Relaxed surfaces of GaS (R-3m)

Miller indices refer to the conventional cell with roughly a = 3.6 Å, c = 24.0 Å. A slab's termination, or an adsorbate's site, needn't be the most stable one. Unless it was free, the lattice is the bulk crystal's, which may come from another functional.

A (0001) slab (4 Ga and 4 S atoms), relaxed in r2SCAN+rVV10:
8
Lattice="3.5883 0 0 -1.7942 3.1076 0 0 0 26.2585" pbc="T T F"
S 0 0 6.97
Ga 0 2.072 8.038
Ga 0 2.072 10.47
S 1.794 1.036 11.538
S 0 2.072 14.721
Ga 1.794 1.036 15.788
Ga 1.794 1.036 18.221
S 0 0 19.288
